Relaxed structures from a DFT study of N on As's site next to Si on As's site in GaAs (F-43m)

They can include metastable forms, forms that only their symmetry keeps from distorting, and reference structures, such as a clean host or a free molecule. Many lattices were held, and may come from another functional. Learned potentials proposed many of the starting structures, and made any amorphous part.

A supercell with the defect (106 As, 108 Ga, 1 N and 1 Si atoms, charge -1), relaxed in r2SCAN:
216
Lattice="0 0 -17.0037 17.0042 0 0 0 -17.0043 0" pbc="T T T"
Ga 11.321 -17 -17
Ga 8.506 -14.187 -17
As 7.086 -15.667 -15.667
As 7.081 -4.181 -15.667
As 4.32 -1.418 -15.666
As 9.839 -1.415 -15.666
As 1.426 -15.597 -15.595
As 12.75 -15.588 -15.589
As 4.259 -12.762 -15.596
As 9.918 -12.756 -15.589
As 15.588 -12.756 -15.591
As 1.423 -9.916 -15.594
As 7.085 -9.917 -15.59
As 12.75 -9.917 -15.592
As 4.264 -7.08 -15.589
As 9.909 -7.075 -15.595
As 15.59 -7.079 -15.595
As 1.42 -4.237 -15.587
As 12.743 -4.242 -15.597
As 15.589 -1.416 -15.589
Ga 8.505 -17.001 -14.184
Ga 0.008 -14.177 -14.177
Ga 5.672 -14.223 -14.223
Ga 11.336 -14.171 -14.171
Ga 2.84 -11.34 -14.178
Ga 8.497 -11.339 -14.177
Ga 14.171 -11.335 -14.174
Ga 0.001 -8.501 -14.175
Ga 5.665 -8.495 -14.175
Ga 11.33 -8.493 -14.178
Ga 2.834 -5.668 -14.185
Ga 14.167 -5.663 -14.178
Ga 8.497 -5.606 -14.225
Ga 0.006 -2.837 -14.174
Ga 5.666 -2.835 -14.197
Ga 11.284 -2.83 -14.222
Ga 2.896 -0.003 -14.224
Ga 14.167 -0.005 -14.176
As 4.259 -15.591 -12.759
As 9.918 -15.588 -12.756
As 15.588 -15.591 -12.757
As 1.42 -12.755 -12.756
As 7.081 -12.783 -12.783
As 12.753 -12.753 -12.753
As 4.256 -9.922 -12.754
As 9.915 -9.917 -12.758
As 15.588 -9.918 -12.755
As 1.419 -7.083 -12.755
As 7.09 -7.053 -12.786
As 12.751 -7.082 -12.756
As 4.253 -4.249 -12.763
As 9.914 -4.243 -12.76
As 15.583 -4.246 -12.754
As 1.448 -1.411 -12.785
As 7.085 -1.418 -12.764
As 12.723 -1.421 -12.783
Ga 8.497 -8.487 -11.351
Ga 0.016 -0.006 -11.35
Ga 2.84 -14.174 -11.34
Ga 8.499 -14.175 -11.34
Ga 14.172 -14.174 -11.336
Ga 0.002 -11.337 -11.338
Ga 5.672 -11.35 -11.348
Ga 11.332 -11.335 -11.336
Ga 2.837 -8.501 -11.337
Ga 14.17 -8.5 -11.338
Ga 0.001 -5.665 -11.336
Ga 5.67 -5.662 -11.346
Ga 11.332 -5.661 -11.341
Ga 2.841 -2.832 -11.345
Ga 8.496 -2.828 -11.339
Ga 14.157 -2.83 -11.347
Ga 5.675 -0.006 -11.34
Ga 11.332 -0.003 -11.34
As 1.42 -15.591 -9.92
As 7.085 -15.59 -9.918
As 12.75 -15.591 -9.917
As 4.256 -12.757 -9.919
As 9.915 -12.757 -9.918
As 15.588 -12.754 -9.919
As 1.418 -9.919 -9.919
As 7.086 -9.919 -9.919
As 12.752 -9.919 -9.919
As 4.255 -7.081 -9.919
As 9.916 -7.082 -9.921
As 15.587 -7.084 -9.919
As 1.421 -4.246 -9.919
As 7.084 -4.248 -9.919
As 12.749 -4.246 -9.919
As 4.254 -1.418 -9.919
As 9.917 -1.416 -9.918
As 15.587 -1.416 -9.919
Ga 0.001 -14.174 -8.5
Ga 5.67 -14.175 -8.496
Ga 11.33 -14.177 -8.494
Ga 2.839 -11.337 -8.502
Ga 8.498 -11.35 -8.487
Ga 14.17 -11.337 -8.499
Ga 0.004 -8.499 -8.499
Ga 5.674 -8.489 -8.488
Ga 11.333 -8.502 -8.501
Ga 2.842 -5.661 -8.492
Ga 8.499 -5.665 -8.496
Ga 14.17 -5.663 -8.502
Ga 0.014 -2.829 -8.487
Ga 5.672 -2.83 -8.493
Ga 11.333 -2.832 -8.495
Ga 2.838 -0.004 -8.495
Ga 8.493 -0.009 -8.495
Ga 14.157 -0.005 -8.486
As 4.253 -15.587 -7.083
As 9.91 -15.597 -7.074
As 15.587 -15.592 -7.08
As 1.417 -12.753 -7.084
As 7.09 -12.785 -7.053
As 12.751 -12.756 -7.082
As 4.256 -9.921 -7.084
As 9.915 -9.92 -7.081
As 15.588 -9.919 -7.083
As 1.419 -7.083 -7.082
As 7.08 -7.054 -7.055
As 12.753 -7.085 -7.084
As 4.259 -4.244 -7.071
As 9.919 -4.25 -7.083
As 15.585 -4.247 -7.084
As 1.448 -1.423 -7.054
As 7.085 -1.418 -7.072
As 12.721 -1.412 -7.052
Ga 2.834 -14.173 -5.665
Ga 14.165 -14.177 -5.66
Ga 0.002 -11.334 -5.661
Ga 5.672 -11.341 -5.662
Ga 11.331 -11.342 -5.661
Ga 2.848 -8.495 -5.661
Ga 8.498 -8.496 -5.662
Ga 14.173 -8.5 -5.661
Ga 0.008 -5.655 -5.661
Ga 11.334 -5.668 -5.665
Ga 14.167 -2.83 -5.661
Ga 0.008 -0.005 -5.661
Ga 8.497 -14.228 -5.61
Ga 5.673 -5.618 -5.603
Ga 2.885 -2.831 -5.602
Ga 8.501 -2.85 -5.649
Ga 5.653 -0.003 -5.649
Ga 11.278 -0.006 -5.609
As 7.082 -15.674 -4.169
As 1.424 -15.592 -4.246
As 12.743 -15.596 -4.242
As 4.253 -12.758 -4.248
As 9.91 -12.764 -4.242
As 15.587 -12.757 -4.246
As 1.421 -9.916 -4.246
As 7.084 -9.918 -4.247
As 12.75 -9.92 -4.246
As 4.248 -7.075 -4.245
As 9.915 -7.079 -4.247
As 15.59 -7.081 -4.246
As 1.428 -4.255 -4.243
As 7.077 -4.158 -4.17
As 12.749 -4.249 -4.248
As 4.344 -1.426 -4.169
As 9.832 -1.421 -4.168
As 15.589 -1.419 -4.246
Ga 0.008 -14.177 -2.831
Ga 5.663 -14.192 -2.835
Ga 11.283 -14.224 -2.829
Ga 2.842 -11.337 -2.828
Ga 8.495 -11.339 -2.828
Ga 14.159 -11.348 -2.828
Ga 0.023 -8.479 -2.82
Ga 5.675 -8.482 -2.83
Ga 11.33 -8.495 -2.831
Ga 8.486 -5.652 -2.842
Ga 14.171 -5.661 -2.828
Ga 2.951 -5.554 -2.796
Ga 0.022 -2.828 -2.828
Ga 11.316 -2.839 -2.835
Ga 2.852 -0.017 -2.84
Ga 14.168 -0.008 -2.828
Ga 8.272 -0.23 -2.602
Ga 5.848 -2.656 -2.537
As 4.332 -15.675 -1.418
As 9.837 -15.669 -1.417
As 15.585 -15.587 -1.417
As 1.449 -12.783 -1.412
As 7.084 -12.765 -1.417
As 12.723 -12.783 -1.422
As 4.254 -9.912 -1.418
As 9.919 -9.921 -1.417
As 15.588 -9.918 -1.418
As 7.084 -7.072 -1.406
As 12.722 -7.052 -1.413
As 1.462 -7.04 -1.44
Si 4.336 -4.163 -1.408
As 9.83 -4.169 -1.421
As 15.594 -4.248 -1.417
As 1.43 -1.418 -1.404
N 7.098 -1.405 -1.404
As 12.742 -1.418 -1.417
Ga 8.272 -2.614 -0.211
Ga 5.889 -0.231 -0.212
Ga 2.89 -14.229 -0.004
Ga 14.165 -14.173 -0.004
Ga 0.016 -11.347 -0.004
Ga 5.673 -11.335 -0.009
Ga 11.333 -11.342 -0.005
Ga 2.838 -8.479 -0.004
Ga 8.494 -8.496 -0.014
Ga 14.16 -8.487 -0.004
Ga 0.024 -5.664 -0.004
Ga 5.62 -5.614 -0.038
Ga 11.277 -5.612 -0.006
Ga 2.889 -2.882 -0.034
Ga 14.171 -2.83 -0.008
Ga 0.006 -0.008 -0.014

A supercell with the defect (108 As, 107 Ga and 1 Si atoms, charge +1), relaxed in r2SCAN:
216
Lattice="0 0 -17.0037 17.0042 0 0 0 -17.0043 0" pbc="T T T"
Ga 14.17 -14.17 -16.973
Ga 11.343 -11.343 -17.001
Ga 5.662 -5.662 -17.001
Ga 2.835 -2.835 -16.972
As 1.381 -15.624 -15.623
As 7.087 -15.587 -15.586
As 12.741 -15.585 -15.586
As 4.237 -12.767 -15.587
As 9.918 -12.752 -15.588
As 15.585 -12.741 -15.586
As 1.418 -9.917 -15.586
As 7.081 -9.923 -15.589
As 12.752 -9.918 -15.588
As 4.252 -7.087 -15.587
As 9.923 -7.081 -15.589
As 15.587 -7.087 -15.586
As 1.419 -4.263 -15.585
As 7.086 -4.252 -15.587
As 12.767 -4.237 -15.587
As 4.263 -1.419 -15.585
As 9.917 -1.418 -15.586
As 15.624 -1.381 -15.623
Ga 14.171 -16.972 -14.171
Ga 5.668 -14.173 -14.172
Ga 11.327 -14.163 -14.162
Ga 16.972 -14.171 -14.17
Ga 2.832 -11.337 -14.172
Ga 8.5 -11.335 -14.169
Ga 14.163 -11.327 -14.162
Ga 0 -8.502 -14.168
Ga 5.67 -8.505 -14.169
Ga 11.335 -8.5 -14.169
Ga 2.842 -5.678 -14.161
Ga 8.504 -5.67 -14.169
Ga 14.173 -5.668 -14.172
Ga 0.032 -2.835 -14.169
Ga 5.678 -2.842 -14.161
Ga 11.337 -2.832 -14.172
Ga 2.835 -0.032 -14.169
Ga 8.502 0 -14.168
As 4.237 -15.587 -12.767
As 9.918 -15.588 -12.752
As 1.417 -12.767 -12.767
As 7.083 -12.755 -12.755
As 12.751 -12.751 -12.751
As 4.249 -9.922 -12.754
As 9.918 -9.918 -12.754
As 15.587 -9.918 -12.752
As 1.417 -7.087 -12.752
As 7.086 -7.086 -12.753
As 12.754 -7.083 -12.755
As 4.253 -4.253 -12.75
As 9.921 -4.249 -12.754
As 15.587 -4.237 -12.767
As 7.086 -1.417 -12.752
As 12.767 -1.417 -12.767
As 15.586 -15.586 -12.741
As 1.419 -1.419 -12.741
Ga 11.343 -17.002 -11.343
Ga 2.832 -14.173 -11.336
Ga 8.5 -14.17 -11.335
Ga 14.163 -14.163 -11.327
Ga 5.668 -11.337 -11.336
Ga 11.333 -11.333 -11.333
Ga 17.002 -11.343 -11.343
Ga 2.835 -8.505 -11.334
Ga 8.502 -8.502 -11.335
Ga 14.17 -8.5 -11.335
Ga 0.003 -5.662 -11.342
Ga 5.671 -5.672 -11.332
Ga 11.337 -5.668 -11.336
Ga 2.842 -2.842 -11.326
Ga 8.505 -2.835 -11.334
Ga 14.173 -2.832 -11.336
Ga 0.001 -0.001 -11.324
Ga 5.662 -0.003 -11.342
As 1.418 -15.587 -9.917
As 7.081 -15.589 -9.923
As 12.752 -15.588 -9.918
As 4.249 -12.755 -9.921
As 9.918 -12.753 -9.919
As 15.587 -12.752 -9.918
As 1.415 -9.923 -9.923
As 7.084 -9.919 -9.92
As 12.753 -9.918 -9.919
As 4.25 -7.086 -9.918
As 9.919 -7.085 -9.92
As 15.589 -7.081 -9.923
As 1.417 -4.252 -9.918
As 7.086 -4.251 -9.918
As 12.755 -4.249 -9.921
As 4.252 -1.417 -9.918
As 9.923 -1.415 -9.923
As 15.586 -1.418 -9.917
Ga 0 -14.169 -8.502
Ga 5.669 -14.17 -8.504
Ga 11.335 -14.17 -8.5
Ga 2.834 -11.335 -8.504
Ga 8.502 -11.336 -8.502
Ga 14.17 -11.335 -8.5
Ga 0.001 -8.502 -8.502
Ga 5.669 -8.502 -8.502
Ga 11.335 -8.502 -8.502
Ga 2.835 -5.67 -8.499
Ga 8.502 -5.669 -8.502
Ga 14.17 -5.669 -8.504
Ga 0 -2.836 -8.502
Ga 5.67 -2.835 -8.5
Ga 11.335 -2.834 -8.504
Ga 2.836 0 -8.502
Ga 8.502 -0.001 -8.502
Ga 14.169 0 -8.502
As 4.251 -15.588 -7.086
As 9.923 -15.589 -7.081
As 15.586 -15.586 -7.087
As 1.416 -12.752 -7.086
As 7.085 -12.753 -7.086
As 12.754 -12.754 -7.083
As 4.25 -9.918 -7.086
As 9.919 -9.919 -7.085
As 15.588 -9.923 -7.081
As 1.415 -7.081 -7.081
As 7.084 -7.085 -7.085
As 12.753 -7.085 -7.086
As 9.918 -4.25 -7.086
As 15.588 -4.252 -7.086
As 4.249 -4.249 -7.083
As 1.417 -1.418 -7.087
As 7.081 -1.415 -7.081
As 12.752 -1.416 -7.086
Ga 5.661 -17.002 -5.661
Ga 2.841 -14.163 -5.677
Ga 8.504 -14.17 -5.669
Ga 14.172 -14.172 -5.668
Ga 0.002 -11.343 -5.661
Ga 5.671 -11.333 -5.671
Ga 11.336 -11.336 -5.668
Ga 2.834 -8.5 -5.669
Ga 8.502 -8.502 -5.669
Ga 14.17 -8.504 -5.669
Ga 5.668 -5.668 -5.668
Ga 11.333 -5.671 -5.671
Ga 17.002 -5.661 -5.661
Ga 2.832 -2.832 -5.667
Ga 8.5 -2.834 -5.669
Ga 14.163 -2.842 -5.677
Ga 0 0 -5.68
Ga 11.343 -0.002 -5.661
As 1.418 -15.586 -4.263
As 7.086 -15.588 -4.252
As 4.253 -12.751 -4.253
As 9.921 -12.754 -4.25
As 1.416 -9.918 -4.252
As 7.085 -9.918 -4.251
As 12.754 -9.921 -4.25
As 9.918 -7.085 -4.251
As 15.587 -7.086 -4.252
As 12.751 -4.253 -4.253
As 9.918 -1.416 -4.252
As 15.585 -1.418 -4.263
As 12.766 -15.587 -4.238
As 15.587 -12.766 -4.238
As 4.249 -7.083 -4.25
As 1.416 -4.237 -4.237
As 7.083 -4.249 -4.25
As 4.237 -1.417 -4.237
Ga 2.834 -16.972 -2.833
Ga 0.031 -14.17 -2.834
Ga 5.677 -14.163 -2.842
Ga 11.336 -14.172 -2.832
Ga 2.842 -11.327 -2.842
Ga 8.504 -11.335 -2.834
Ga 14.172 -11.336 -2.832
Ga 0 -8.502 -2.835
Ga 5.669 -8.5 -2.834
Ga 11.335 -8.504 -2.834
Ga 2.832 -5.668 -2.832
Ga 8.5 -5.669 -2.834
Ga 14.163 -5.677 -2.842
Ga 5.668 -2.832 -2.832
Ga 11.327 -2.842 -2.842
Ga 16.972 -2.834 -2.833
Ga 8.502 0 -2.836
Ga 14.17 -0.031 -2.834
As 4.263 -15.586 -1.418
As 9.916 -15.586 -1.418
As 15.623 -15.624 -1.381
As 7.086 -12.752 -1.417
As 12.766 -12.766 -1.418
As 1.418 -12.741 -1.419
As 4.252 -9.918 -1.417
As 9.923 -9.923 -1.416
As 15.586 -9.917 -1.418
As 1.418 -7.087 -1.418
As 7.081 -7.081 -1.416
As 12.752 -7.086 -1.417
As 9.918 -4.252 -1.417
As 15.586 -4.263 -1.418
As 4.237 -4.237 -1.417
As 1.381 -1.381 -1.38
As 7.087 -1.418 -1.418
As 12.741 -1.418 -1.419
Ga 2.833 -14.171 -0.032
Ga 8.502 -14.169 0
Ga 0 -11.325 0
Ga 5.661 -11.343 -0.002
Ga 2.836 -8.502 0
Ga 8.502 -8.502 0.001
Ga 14.169 -8.502 0
Ga 0 -5.68 0
Ga 11.343 -5.661 -0.002
Ga 8.502 -2.836 0
Ga 14.171 -2.833 -0.032
Si 0 0 0
Ga 5.68 -0.001 0.001
Ga 11.324 0 0
